Relaxed crystal structures

MgFeIr (P4mm), relaxed in r2SCAN:
{"group": "P4mm", "cell": {"a": 3.126, "c": 8.77}, "sites": [["Mg", "1a", 0, 0, 0], ["Ir", "1b", 0.5, 0.5, 0.1561], ["Mg", "1a", 0, 0, 0.3348], ["Ir", "1b", 0.5, 0.5, 0.5247], ["Fe", "1a", 0, 0, 0.6755], ["Fe", "1b", 0.5, 0.5, 0.8207]]}
